Relaxed structures from a DFT study of an O vacancy near the interface of HfO2 on Si(001)

They can include metastable forms and reference structures, such as a clean host or a free molecule. Learned potentials proposed many of the starting structures, and made any amorphous part.

A periodic cell (H8Hf78O179Si208, charge +1, net moment 1 μB), relaxed in HSE06:
473
Lattice="10.8885 10.8885 0 -10.8885 10.8885 0 -0.3885 -0.5417 31.6355" pbc="T T T"
O -4.34 9.595 0.029
O 1.367 20.235 0.148
O 1.356 9.364 0.184
O 1.101 15.004 0.234
O 1.196 4.132 0.31
Si -3.216 8.389 0.428
Si 7.655 8.368 0.382
Si 0.176 10.48 0.423
Si 0.188 21.354 0.391
Si 5.375 10.681 0.452
Si -5.409 10.768 0.539
Si 2.311 13.933 0.539
Si 2.416 3.063 0.554
Si -0.008 5.18 0.673
Si 2.402 8.224 0.717
Si -5.034 15.835 0.74
Si 0 16.132 0.686
Si 2.435 19.123 0.702
Si -3.414 14.064 0.794
Si 7.449 14.083 0.757
Si 5.845 15.889 0.752
Si 1.249 1.302 1.679
Si -1.528 9.473 1.728
Si 9.348 9.47 1.684
Si 1.211 12.197 1.727
Si 6.547 12.22 1.841
Si -1.577 4.029 1.945
Si 3.993 4.083 1.936
Si -4.168 6.803 1.938
Si 6.704 6.788 1.894
Si -6.918 9.525 1.885
Si 3.937 9.498 1.908
Si -1.567 14.953 1.946
Si 3.949 14.979 1.868
Si 1.156 6.74 1.984
Si -4.275 12.243 1.966
Si 1.192 17.651 1.999
Si -0.146 2.596 3.149
Si 8.033 10.864 3.107
Si -0.234 8.146 3.228
Si 5.298 8.117 3.241
Si -8.32 10.904 3.185
Si -2.813 10.862 3.18
Si 2.559 10.908 3.201
Si -0.161 13.513 3.176
Si -0.244 19.043 3.209
Si 2.61 5.432 3.279
Si -2.819 5.472 3.322
Si -5.587 8.137 3.252
Si -5.653 13.559 3.33
Si 5.208 13.551 3.254
Si 2.621 16.319 3.28
Si -2.835 16.372 3.316
Si 1.207 4.009 4.531
Si 1.175 9.522 4.54
Si 6.684 9.515 4.525
Si 9.369 12.186 4.54
Si 1.212 14.911 4.542
Si 1.171 20.414 4.523
Si 3.927 6.799 4.634
Si -4.2 9.515 4.555
Si -7.006 12.204 4.646
Si -1.5 12.203 4.589
Si 3.888 12.216 4.632
Si 6.627 14.947 4.562
Si -4.248 14.966 4.603
Si 3.936 17.691 4.632
Si -1.487 6.803 4.677
Si -1.493 17.701 4.665
Si -0.111 5.391 5.936
Si 2.535 8.165 5.931
Si -5.584 10.846 5.933
Si 5.306 10.848 5.914
Si 10.712 10.85 5.929
Si -2.875 13.582 5.929
Si 8.007 13.572 5.896
Si -0.117 16.291 5.935
Si 2.529 19.052 5.921
Si 2.532 2.695 5.966
Si 5.281 5.422 5.975
Si -2.886 8.165 5.967
Si 7.998 8.176 5.954
Si -0.159 10.853 5.953
Si 2.539 13.588 5.965
Si 5.287 16.299 5.959
Si 1.169 1.33 7.294
Si -1.515 4.045 7.259
Si 3.909 4.055 7.321
Si -4.242 6.788 7.298
Si 1.217 6.769 7.31
Si 6.646 6.803 7.299
Si -6.969 9.495 7.274
Si -1.523 9.507 7.326
Si 3.927 9.503 7.272
Si 9.363 9.508 7.319
Si -4.24 12.221 7.299
Si 1.186 12.223 7.306
Si 6.652 12.218 7.284
Si -1.506 14.944 7.275
Si 3.914 14.946 7.318
Si 1.214 17.664 7.309
Si -0.176 2.699 8.647
Si -2.862 5.421 8.614
Si -5.626 8.13 8.645
Si 5.265 8.14 8.649
Si -8.331 10.861 8.618
Si 2.569 10.863 8.625
Si -2.863 16.319 8.617
Si 2.566 5.419 8.693
Si -0.166 8.126 8.664
Si -2.891 10.864 8.681
Si 7.997 10.865 8.676
Si -5.607 13.575 8.664
Si -0.166 13.591 8.654
Si 5.287 13.572 8.656
Si 2.566 16.309 8.689
Si -0.169 19.018 8.663
Si -1.524 1.353 10.014
Si 1.181 4.043 10.028
Si -4.222 4.08 9.971
Si -6.948 6.777 10.038
Si -1.526 6.752 10.017
Si 3.941 6.78 10.037
Si -9.67 9.501 9.985
Si -4.283 9.49 10.016
Si 1.222 9.5 9.983
Si 6.608 9.496 10.018
Si -6.998 12.208 10.003
Si -1.52 12.242 10.014
Si 3.9 12.211 10.006
Si 1.188 14.935 10.033
Si -4.223 14.973 9.971
Si -1.525 17.646 10.02
Si -0.129 -0.009 11.332
Si -2.869 2.75 11.345
Si -2.938 8.086 11.349
Si -0.125 10.878 11.331
Si -2.867 13.641 11.341
Si 2.543 2.672 11.384
Si -5.578 5.393 11.373
Si -0.163 5.408 11.401
Si 5.31 5.397 11.373
Si 7.951 8.09 11.352
Si -8.322 8.151 11.363
Si 2.566 8.152 11.364
Si -5.659 10.85 11.374
Si 5.233 10.853 11.38
Si 2.549 13.562 11.386
Si -0.16 16.3 11.402
Si -1.53 9.49 12.572
Si 9.357 9.492 12.576
Si -4.305 12.316 12.613
Si 6.583 12.317 12.621
Si 3.938 4.028 12.706
Si 1.245 6.767 12.715
Si 3.941 14.916 12.712
Si 1.247 17.657 12.718
Si 1.195 1.322 12.783
Si -1.522 4.059 12.786
Si -4.259 6.729 12.794
Si 6.629 6.731 12.793
Si -7.005 9.486 12.782
Si 3.885 9.487 12.783
Si 1.199 12.21 12.781
Si -1.519 14.949 12.785
Si -2.9 10.93 13.79
Si 7.987 10.93 13.797
Si -0.197 8.146 13.942
Si -0.196 19.038 13.943
Si 2.646 5.404 14.08
Si -5.666 8.082 14.129
Si 5.221 8.082 14.128
Si -5.618 13.583 14.116
Si 5.268 13.582 14.125
Si 2.651 16.295 14.083
Si -0.127 2.723 14.158
Si -2.891 5.371 14.194
Si -8.347 10.859 14.183
Si 2.542 10.859 14.185
Si -0.122 13.611 14.155
Si -2.89 16.261 14.191
Si -4.212 9.598 15.135
Si 6.673 9.595 15.138
Si -1.649 1.318 15.285
Si -1.646 12.207 15.279
Si -1.423 6.771 15.392
Si -9.773 9.421 15.415
Si 1.117 9.418 15.412
Si -1.422 17.661 15.389
Si 1.305 4.093 15.502
Si -6.927 12.196 15.543
Si 1.309 14.981 15.502
Si -4.296 4.024 15.586
Si -6.963 6.718 15.618
Si 3.922 6.715 15.612
Si 3.959 12.194 15.554
Si -4.296 14.915 15.58
Si 8.107 8.346 16.415
Si -2.779 8.351 16.417
Si -0.568 10.597 16.542
Si 10.315 10.595 16.548
Si 1.985 7.613 16.631
Si 1.983 18.503 16.629
Si 0.329 5.868 16.697
Si -5.335 10.884 16.73
Si 5.548 10.874 16.738
Si 0.331 16.756 16.691
Si -3.207 13.184 16.751
Si 7.676 13.177 16.758
Si 2.909 2.966 16.873
Si 2.912 13.859 16.884
Si 5.139 5.199 17.086
Si 5.147 16.091 17.093
O -1.717 9.491 17.191
O 9.164 9.489 17.189
O 6.974 7.647 17.306
O -3.905 7.67 17.327
O -4.251 12.006 17.297
O 6.632 11.998 17.306
O 4.031 4.013 17.559
O 4.036 14.907 17.571
H -2.509 13.725 17.942
O -0.316 0.418 18.014
H -2.517 2.83 17.951
H 2.189 8.041 18.033
O -5.883 9.92 17.958
O 4.999 9.902 17.961
O -0.3 11.306 18.008
H 2.173 18.929 18.032
O -0.039 5.424 18.206
O -0.031 16.308 18.199
O 2.344 2.326 18.268
O 2.354 13.231 18.29
O -5.148 5.759 18.517
O 5.724 5.756 18.513
Hf -4.911 8.015 19.024
Hf 5.969 7.995 19.003
Hf -1.666 10.23 19.295
Hf 9.197 10.238 19.297
Hf 0.979 1.405 19.434
O -3.171 8.981 19.418
O 7.704 8.97 19.385
Hf 0.986 12.28 19.44
O -6.98 7.918 19.548
O -9.217 10.314 19.527
O 1.67 10.301 19.538
O 3.905 7.905 19.58
Hf -7.211 10.02 19.692
Hf 3.677 10.007 19.706
O -0.329 2.846 19.774
O -0.327 13.722 19.768
O -2.315 17.03 19.841
Hf -0.783 4.865 19.949
O -2.315 6.158 19.861
O -2.814 11.776 19.888
O 8.06 11.795 19.89
O 4.297 11.971 19.932
Hf -0.777 15.741 19.938
O -6.574 11.969 19.953
O -4.929 13.908 20.045
O 5.94 13.911 20.056
Hf -6.963 14.079 20.183
Hf 3.9 14.078 20.158
O -0.783 8.753 20.306
O -0.79 19.65 20.286
Hf -4.068 4.975 20.442
Hf -4.067 15.85 20.44
O 2.476 4.587 20.477
O 2.46 15.471 20.455
O -2.401 3.785 20.632
O -5.405 9.747 20.616
O 5.483 9.763 20.628
O -2.391 14.664 20.628
O -4.375 7.135 20.739
O 6.509 7.127 20.72
O -0.413 0.389 20.764
O -0.41 11.27 20.77
Hf -4.654 11.809 20.779
Hf 6.215 11.842 20.766
O 2.072 1.998 21.041
O 4.809 5.072 21.049
O 4.794 15.975 21.02
Hf 3.333 6.631 21.138
O 2.054 12.869 21.059
Hf 3.308 17.528 21.085
Hf -2.513 18.728 21.147
Hf -2.509 7.852 21.175
Hf -1.689 2.023 21.362
Hf -10.044 9.594 21.446
Hf -1.686 12.908 21.35
O 0.33 5.289 21.534
Hf 0.843 9.582 21.47
O 0.333 16.148 21.531
O 1.495 18.544 21.526
O 1.509 7.653 21.586
O -7.954 10.089 21.621
O 2.928 10.086 21.632
O 7.656 9.861 21.849
O -3.277 9.879 21.908
O -3.563 12.829 22.189
O 7.307 12.841 22.193
O -6.867 13.794 22.217
O 3.956 13.837 22.212
Hf 1.654 3.823 22.262
O -6.483 7.672 22.295
O 4.42 7.678 22.331
Hf 1.667 14.697 22.273
O -1.768 6.353 22.437
O -1.75 17.237 22.41
O -0.231 2.84 22.542
O -4.016 4.945 22.5
O -3.987 15.834 22.493
O -5.638 11.381 22.639
O 5.219 11.409 22.628
O -0.231 13.699 22.555
Hf -5.205 9.108 22.735
Hf 5.713 9.118 22.723
Hf -7.682 11.786 22.706
Hf 3.179 11.769 22.729
O -0.695 19.619 22.83
O 3.027 5.442 22.933
O -0.724 8.736 22.85
O 2.99 16.399 22.879
Hf 0.145 6.768 23
Hf 0.157 17.652 22.958
O 7.417 7.944 23.222
Hf -5.878 15.426 23.209
Hf 4.959 15.485 23.157
O -3.495 7.958 23.263
O -9.826 10.649 23.257
O 1.051 10.64 23.269
O -1.696 11.65 23.448
O 9.229 11.678 23.385
O 2.035 2.274 23.657
Hf -2.288 9.736 23.728
Hf 8.631 9.777 23.659
O 2.02 13.149 23.699
Hf -3.074 6.012 24.037
Hf -3.044 16.898 24.018
Hf 0.209 1.511 24.071
O 0.849 5.055 24.066
Hf -4.074 12.381 24.109
Hf 0.184 12.368 24.079
Hf 6.78 12.37 24.099
O 0.868 15.94 24.062
O 1.63 7.73 24.347
O 6.703 10.359 24.328
O 1.621 18.65 24.296
O -4.241 10.357 24.437
O -4.947 14.104 24.358
O 5.783 14.083 24.364
O -5.163 5.969 24.544
O 5.757 5.975 24.525
O 3.308 10.647 24.488
O -7.553 10.673 24.461
O -5.931 8.553 24.747
O 4.995 8.601 24.751
O -0.949 17.524 24.818
Hf 2.602 5.985 24.948
O -0.974 6.656 24.852
O 3.607 15.206 24.949
Hf 2.609 16.965 24.914
O 3.69 4.265 25.105
Hf -9.226 9.63 25.183
O -2.381 4.417 25.254
Hf 1.673 9.575 25.256
O -2.313 15.309 25.344
O 0.227 2.876 25.537
O 5.215 12.149 25.618
O -5.698 12.216 25.641
O 0.129 13.739 25.567
O -2.051 9.617 25.725
O 8.833 9.668 25.668
Hf -0.39 4.816 25.779
O -10.117 11.338 25.772
O 0.793 11.321 25.786
O -2.89 12.414 25.825
O 7.971 12.424 25.777
Hf -0.335 15.713 25.767
O -3.223 17.966 25.81
O -3.247 7.04 25.875
Hf 4.767 10.246 25.914
Hf -6.057 10.261 25.855
Hf -5.223 7.246 26.136
Hf 5.691 7.257 26.083
Hf 4.425 13.908 26.122
Hf -6.468 13.877 26.393
O -7.255 6.789 26.544
O 3.662 6.844 26.475
O 1.4 16.565 26.505
Hf -1.462 18.751 26.472
O 1.41 5.667 26.555
Hf -1.474 7.781 26.581
O 0.338 19.687 26.635
O 0.347 8.739 26.717
O -7.811 9.453 26.691
O 3.052 9.505 26.796
Hf -3.073 3.279 26.919
O -4.846 14.973 26.922
O 6.237 9.186 27.047
Hf -2.984 14.137 26.962
O 5.884 14.958 26.961
O -4.694 9.153 27.06
O 2.66 13.534 27.228
Hf 0.504 1.83 27.344
O 2.529 2.677 27.328
Hf 8.023 10.758 27.324
Hf 0.57 12.671 27.33
O -1.091 3.396 27.379
Hf -2.83 10.759 27.364
O -0.981 6.004 27.527
O -0.983 17.014 27.519
O -0.912 14.269 27.671
O -1.038 0.487 27.851
O -1.004 11.403 27.872
O -6.388 11.162 27.953
O 4.538 11.185 27.989
Hf 2.361 6.673 28.113
O 6.12 6.7 28.094
O -3.673 12.601 28.148
O 7.156 12.564 28.08
Hf 2.281 17.374 28.134
O -4.827 6.712 28.158
O -1.941 8.923 28.228
O 8.927 8.9 28.171
O -9.435 11.057 28.538
Hf -7.794 9.836 28.644
O 1.473 11.114 28.559
O 3.708 5.27 28.652
Hf -0.034 9.721 28.711
O -6.151 13.815 28.743
O 3.684 16.103 28.727
Hf -0.072 20.593 28.672
O -3.062 4.332 28.754
Hf 3.158 9.93 28.839
O -3.025 15.301 28.779
Hf -5.086 15.756 28.879
O 1.624 19.216 28.884
Hf -0.745 4.637 29.038
Hf -5.034 4.855 28.954
O 1.656 8.458 28.989
Hf -1.012 15.776 29.044
O 0.564 2.971 29.082
Hf 2.528 3.596 29.149
O 4.799 13.803 29.103
Hf 2.671 14.332 29.105
O 1.157 15.875 29.059
O 1.246 5.36 29.185
O 4.375 8.398 29.22
Hf 6.36 8.449 29.172
Hf -4.534 8.464 29.222
O -3.94 10.412 29.161
O 6.987 10.386 29.201
Hf -5.25 12.014 29.294
Hf 5.695 12.004 29.332
O -6.486 8.55 29.392
O -3.38 7.385 30.529
O 7.5 7.351 30.484
O 10.24 10.209 30.504
O -0.636 10.253 30.535
O 4.442 10.806 30.661
O 2.553 13.162 30.701
O -8.112 13.333 30.75
O -6.231 11.044 30.82
O -5.484 15.697 30.802
O -5.463 4.995 30.862
O -1.08 5.106 30.924
H 7.303 13.209 30.919
H -3.597 13.155 30.96
O -1.042 16.193 30.971
H 2.667 7.014 31.193
H 2.669 17.88 31.177
O 6.09 8.988 31.589

A periodic cell (H8Hf78O179Si208), relaxed in HSE06:
473
Lattice="10.8885 10.8885 0 -10.8885 10.8885 0 -0.3885 -0.5417 31.6355" pbc="T T T"
O 1.326 9.348 0.183
O 1.332 20.236 0.183
O 1.182 4.133 0.308
O 1.131 15.002 0.274
Si -3.257 8.384 0.397
Si 7.634 8.392 0.397
Si 0.155 10.475 0.409
Si -5.526 10.711 0.447
Si 5.372 10.726 0.449
Si 0.166 21.369 0.405
Si 2.356 13.942 0.516
Si 2.404 3.071 0.556
Si -0.019 5.186 0.664
Si 2.39 8.224 0.709
Si -5.061 15.858 0.736
Si 5.828 15.852 0.725
Si -0.043 16.077 0.662
Si 2.389 19.105 0.708
Si -3.453 14.069 0.767
Si 7.443 14.068 0.765
Si 1.235 1.31 1.685
Si -1.567 9.475 1.702
Si 9.329 9.481 1.697
Si 1.219 12.194 1.689
Si -1.586 4.03 1.938
Si 3.971 4.101 1.938
Si -4.2 6.788 1.897
Si 6.69 6.798 1.9
Si -6.964 9.5 1.891
Si 3.927 9.511 1.886
Si -4.359 12.223 1.864
Si 6.538 12.226 1.87
Si -1.598 14.921 1.945
Si 3.953 14.971 1.89
Si 1.139 6.745 1.979
Si 1.134 17.625 1.974
Si -2.877 10.866 3.123
Si 8.019 10.866 3.124
Si -0.161 2.601 3.152
Si -5.609 8.119 3.235
Si 5.277 8.126 3.234
Si -0.266 8.151 3.209
Si -8.342 10.903 3.187
Si 2.544 10.906 3.185
Si -0.17 13.491 3.154
Si -0.264 19.038 3.205
Si 2.585 5.44 3.282
Si -2.845 5.472 3.301
Si -5.677 13.547 3.297
Si 5.201 13.551 3.279
Si 2.587 16.314 3.262
Si -2.851 16.364 3.308
Si 1.19 4.013 4.533
Si -4.226 9.51 4.53
Si 1.151 9.522 4.522
Si 6.665 9.513 4.529
Si -1.538 12.19 4.548
Si 9.357 12.19 4.547
Si 1.19 14.9 4.528
Si 1.152 20.407 4.521
Si 3.909 6.806 4.629
Si -7.02 12.203 4.636
Si 3.868 12.207 4.631
Si -4.268 14.952 4.581
Si 6.616 14.951 4.568
Si 3.907 17.682 4.618
Si -1.512 6.803 4.66
Si -1.511 17.694 4.66
Si -0.134 5.395 5.929
Si 2.512 8.168 5.922
Si -5.601 10.841 5.92
Si -0.193 10.848 5.928
Si 5.288 10.845 5.917
Si 10.698 10.847 5.928
Si -2.89 13.575 5.909
Si 7.996 13.575 5.901
Si -0.132 16.283 5.926
Si 2.514 19.049 5.916
Si 2.518 2.694 5.96
Si 5.264 5.415 5.957
Si -2.908 8.167 5.95
Si 7.981 8.168 5.95
Si 2.518 13.583 5.957
Si 5.265 16.3 5.953
Si 1.158 1.327 7.29
Si -1.528 4.047 7.261
Si 3.895 4.053 7.313
Si -4.262 6.791 7.288
Si 1.198 6.77 7.302
Si 6.628 6.793 7.29
Si -6.983 9.493 7.267
Si -1.542 9.502 7.315
Si 3.907 9.5 7.269
Si 9.347 9.502 7.315
Si -4.253 12.215 7.285
Si 1.157 12.217 7.289
Si 6.636 12.217 7.282
Si -1.523 14.936 7.263
Si 3.896 14.941 7.311
Si 1.199 17.657 7.301
Si -0.186 2.697 8.644
Si -2.88 5.424 8.608
Si -5.64 8.131 8.641
Si 5.249 8.133 8.641
Si -8.342 10.859 8.614
Si 2.546 10.862 8.616
Si -0.183 13.587 8.646
Si -2.878 16.313 8.609
Si 2.551 5.418 8.685
Si -0.182 8.126 8.658
Si -2.905 10.861 8.673
Si 7.984 10.862 8.672
Si -5.617 13.571 8.654
Si 5.271 13.571 8.652
Si 2.552 16.306 8.684
Si -0.181 19.013 8.657
Si -1.534 1.35 10.009
Si 1.172 4.042 10.024
Si -4.237 4.079 9.966
Si -6.96 6.774 10.033
Si -1.54 6.752 10.013
Si 3.928 6.776 10.032
Si -9.682 9.497 9.979
Si -4.294 9.489 10.011
Si 1.207 9.498 9.979
Si 6.595 9.49 10.011
Si -7.006 12.206 9.997
Si -1.533 12.238 10.009
Si 3.882 12.208 9.998
Si 1.174 14.931 10.026
Si -4.235 14.968 9.966
Si -1.539 17.641 10.013
Si -0.139 -0.013 11.328
Si -2.879 2.749 11.338
Si -2.948 8.086 11.347
Si 7.94 8.087 11.347
Si -0.138 10.876 11.329
Si -2.878 13.638 11.338
Si 2.536 2.671 11.38
Si -5.589 5.393 11.37
Si -0.174 5.407 11.396
Si 5.3 5.393 11.368
Si -8.333 8.149 11.359
Si 2.555 8.15 11.359
Si -5.668 10.85 11.371
Si 5.22 10.851 11.371
Si 2.537 13.56 11.383
Si -0.172 16.296 11.396
Si -1.54 9.488 12.573
Si 9.348 9.488 12.574
Si -4.312 12.313 12.612
Si 6.575 12.313 12.614
Si 3.93 4.025 12.705
Si 1.236 6.765 12.712
Si 3.931 14.913 12.708
Si 1.237 17.653 12.713
Si 1.187 1.319 12.778
Si -1.53 4.057 12.782
Si -4.268 6.727 12.791
Si 6.621 6.727 12.79
Si -7.012 9.483 12.778
Si 3.876 9.484 12.778
Si 1.188 12.208 12.779
Si -1.53 14.946 12.782
Si -2.907 10.928 13.794
Si 7.981 10.928 13.794
Si -0.204 8.144 13.943
Si -0.204 19.032 13.943
Si 2.639 5.404 14.077
Si -5.673 8.082 14.126
Si 5.215 8.081 14.126
Si -5.624 13.581 14.114
Si 5.264 13.58 14.117
Si 2.64 16.293 14.079
Si -0.133 2.722 14.153
Si -2.897 5.371 14.192
Si -8.353 10.856 14.18
Si 2.536 10.856 14.18
Si -0.132 13.611 14.154
Si -2.896 16.26 14.191
Si -4.217 9.593 15.137
Si 6.67 9.592 15.138
Si -1.652 1.316 15.283
Si -1.651 12.205 15.283
Si -1.427 6.769 15.394
Si -9.777 9.416 15.411
Si 1.112 9.416 15.411
Si -1.427 17.657 15.395
Si 1.301 4.09 15.497
Si -6.931 12.192 15.54
Si 3.957 12.191 15.543
Si 1.301 14.979 15.499
Si -4.302 4.025 15.581
Si -6.97 6.715 15.612
Si 3.918 6.713 15.611
Si -4.302 14.914 15.58
Si -2.781 8.349 16.421
Si 8.106 8.348 16.421
Si -0.569 10.597 16.549
Si 10.318 10.596 16.55
Si 1.981 7.611 16.629
Si 1.98 18.5 16.63
Si 0.327 5.862 16.699
Si -5.342 10.877 16.733
Si 5.545 10.875 16.735
Si 0.327 16.751 16.701
Si -3.214 13.182 16.754
Si 7.674 13.18 16.755
Si 2.906 2.962 16.868
Si 2.906 13.851 16.872
Si 5.136 5.2 17.09
Si 5.137 16.089 17.09
O -1.718 9.49 17.189
O 9.169 9.488 17.189
O -3.908 7.663 17.324
O 6.978 7.659 17.322
O -4.259 12.003 17.294
O 6.628 12.001 17.295
O 4.026 4.012 17.542
O 4.027 14.903 17.544
H -2.519 2.832 17.947
H -2.519 13.723 17.946
O -0.3 0.411 18.013
H 2.188 8.04 18.03
O -5.889 9.91 17.955
O 4.999 9.907 17.956
O -0.297 11.302 18.012
H 2.186 18.93 18.03
O -0.033 5.414 18.206
O -0.031 16.303 18.209
O 2.336 2.31 18.25
O 2.341 13.206 18.26
O -5.163 5.756 18.513
O 5.723 5.755 18.514
Hf -4.909 8.003 19.03
Hf 5.98 7.999 19.03
Hf -1.66 10.232 19.304
Hf 9.227 10.228 19.304
Hf 0.999 1.399 19.448
O -3.164 8.976 19.41
O 7.725 8.969 19.407
O -9.206 10.304 19.537
O 1.681 10.302 19.538
Hf 1 12.285 19.451
O -6.974 7.905 19.571
O 3.914 7.903 19.576
Hf -7.201 10.014 19.706
Hf 3.686 10.009 19.709
O -0.313 2.838 19.779
O -0.311 13.725 19.781
O -2.304 6.145 19.859
O -2.801 11.782 19.891
O 8.083 11.779 19.891
O -6.552 11.963 19.947
O 4.33 11.963 19.942
O -2.302 17.029 19.86
Hf -0.769 4.856 19.96
Hf -0.764 15.743 19.963
O -4.909 13.905 20.057
O 5.972 13.903 20.056
Hf -6.939 14.069 20.223
Hf 3.941 14.068 20.217
O -0.776 8.753 20.309
O -0.774 19.64 20.308
O 2.495 4.576 20.488
Hf -4.052 4.957 20.457
O 2.489 15.462 20.486
Hf -4.048 15.843 20.461
O -2.378 3.775 20.65
O -5.39 9.738 20.618
O 5.499 9.741 20.62
O -4.365 7.12 20.732
O 6.525 7.119 20.733
O -2.372 14.663 20.656
O -0.395 0.381 20.769
O -0.395 11.27 20.772
Hf -4.636 11.793 20.789
Hf 6.245 11.801 20.781
O 2.094 1.991 21.051
O 4.826 5.066 21.062
Hf 3.346 6.628 21.139
O 2.089 12.875 21.058
O 4.82 15.955 21.056
Hf 3.345 17.518 21.134
Hf -2.504 7.851 21.171
Hf -2.502 18.733 21.172
Hf -1.671 2.009 21.376
Hf -1.669 12.898 21.381
O 0.348 5.284 21.538
Hf -10.026 9.588 21.471
Hf 0.86 9.587 21.475
O 0.352 16.167 21.546
O 1.526 7.654 21.577
O -7.937 10.082 21.629
O 2.948 10.084 21.631
O 1.526 18.542 21.571
O -3.259 9.895 21.892
O 7.638 9.877 21.886
O -3.559 12.821 22.203
O 7.325 12.822 22.197
O -6.848 13.786 22.245
O 4.027 13.792 22.245
Hf 1.667 3.822 22.282
O -6.459 7.682 22.322
O 4.432 7.679 22.327
Hf 1.671 14.705 22.286
O -1.742 6.364 22.425
O -1.737 17.247 22.429
O -3.982 4.942 22.504
O -3.974 15.831 22.508
O -0.216 2.83 22.552
O -5.641 11.368 22.647
O 5.244 11.371 22.643
O -0.214 13.715 22.559
Hf -7.687 11.765 22.739
Hf 3.195 11.763 22.746
Hf -5.182 9.124 22.757
Hf 5.714 9.119 22.755
O 3.043 5.454 22.933
O -0.691 8.748 22.854
O 3.041 16.35 22.929
O -0.684 19.632 22.852
Hf 0.168 6.777 22.999
Hf 0.173 17.665 22.996
O -3.465 7.968 23.242
O 7.429 7.957 23.247
Hf -5.868 15.435 23.228
Hf 5.014 15.439 23.222
O -9.796 10.658 23.258
O 1.088 10.659 23.262
O -1.645 11.656 23.411
O 9.25 11.654 23.391
O 2.044 2.27 23.671
Hf -2.262 9.759 23.719
Hf 8.633 9.761 23.709
O 2.04 13.158 23.686
Hf -3.037 6.017 24.025
Hf -3.03 16.898 24.035
Hf 0.22 1.493 24.085
O 0.876 5.059 24.061
Hf -4.093 12.386 24.12
Hf 0.215 12.378 24.097
Hf 6.783 12.379 24.107
O 0.885 15.951 24.073
O 1.642 7.745 24.345
O 1.644 18.637 24.343
O -4.201 10.366 24.423
O 6.696 10.359 24.406
O -4.936 14.128 24.404
O 5.928 14.12 24.408
O -5.135 5.998 24.521
O 5.762 5.992 24.526
O -7.564 10.65 24.491
O 3.325 10.642 24.491
O -0.941 6.662 24.844
O -5.898 8.595 24.758
O 4.994 8.594 24.76
O -0.936 17.544 24.842
Hf 2.622 6.015 24.95
Hf 2.634 16.914 24.949
O 3.68 4.272 25.089
O 3.677 15.17 25.077
O -2.327 4.425 25.226
Hf -9.213 9.6 25.259
Hf 1.673 9.6 25.264
O -2.308 15.313 25.284
O 0.263 2.871 25.541
O -5.732 12.22 25.621
O 5.169 12.203 25.619
O 0.211 13.765 25.554
O -2.018 9.626 25.711
O 8.872 9.62 25.702
Hf -0.356 4.816 25.773
O -3.214 7.058 25.843
O -10.137 11.31 25.788
O 0.78 11.324 25.794
O -2.89 12.413 25.793
O 8.003 12.411 25.765
Hf -0.332 15.716 25.778
O -3.212 17.941 25.849
Hf -6.088 10.274 25.9
Hf 4.794 10.266 25.906
Hf -5.186 7.262 26.107
Hf 5.7 7.259 26.105
Hf -6.475 13.902 26.386
Hf 4.425 13.9 26.358
O 3.675 6.849 26.488
O -7.213 6.862 26.492
O 1.427 5.68 26.55
Hf -1.453 7.786 26.574
O 1.448 16.566 26.56
Hf -1.453 18.682 26.563
O 0.359 8.742 26.725
O 0.362 19.629 26.718
O -7.82 9.509 26.78
O 3.062 9.508 26.789
Hf -3.05 3.287 26.875
O -4.908 4.176 26.899
Hf -3.042 14.177 26.918
O -4.911 15.05 26.914
O -4.653 9.186 27.057
O 6.243 9.187 27.053
O 2.543 2.701 27.34
Hf -2.84 10.759 27.335
Hf 8.044 10.755 27.322
O 2.571 13.549 27.296
Hf 0.516 1.837 27.358
O -1.072 3.402 27.365
Hf 0.512 12.755 27.367
O -0.97 6.005 27.518
O -1.044 14.222 27.501
O -0.951 16.892 27.504
O -1.033 0.503 27.86
O -1.031 11.403 27.879
O -6.361 11.194 27.956
O 4.537 11.181 27.956
O 7.158 12.58 28.041
O -4.755 6.723 28.119
Hf 2.362 6.672 28.121
O 6.12 6.731 28.121
O -3.741 12.584 28.069
Hf 2.382 17.544 28.129
O -1.956 8.917 28.215
O 8.939 8.908 28.211
O -9.426 11.111 28.553
O 1.454 11.132 28.585
O 3.709 16.154 28.643
O -3.036 4.321 28.749
O 3.702 5.281 28.668
Hf -0.044 9.741 28.699
Hf -0.042 20.618 28.692
Hf -7.748 9.929 28.799
Hf 3.135 9.947 28.807
O -6.131 13.828 28.783
O 4.779 13.816 28.765
O -3.05 15.235 28.75
Hf -5.014 4.869 28.886
Hf -5.02 15.771 28.897
Hf -0.758 4.638 29.029
O -9.229 8.456 28.985
O 1.66 8.47 28.987
Hf -0.741 15.572 29.03
O 0.568 2.984 29.087
Hf 2.513 14.486 29.104
Hf 2.54 3.617 29.16
O 1.238 5.369 29.188
O -6.51 8.427 29.245
Hf -4.529 8.47 29.183
Hf 6.357 8.479 29.183
O -3.938 10.427 29.193
O 6.968 10.429 29.185
O 1.238 16.212 29.213
O 4.382 8.455 29.264
Hf -5.228 12.042 29.291
Hf 5.675 12.044 29.277
O -3.405 7.371 30.507
O 7.475 7.373 30.507
O -0.665 10.242 30.529
O 10.237 10.244 30.521
O -6.436 10.858 30.663
O 4.468 10.889 30.672
O 2.652 13.289 30.686
O -5.504 4.849 30.803
O -8.108 13.333 30.763
O -5.52 15.737 30.813
O -1.092 5.115 30.922
H -3.623 13.191 30.925
H 7.272 13.182 30.924
O -1.111 16.022 30.926
H 2.653 7.007 31.189
H 2.651 17.89 31.186
O -4.804 9.019 31.611
O 6.093 9.033 31.614
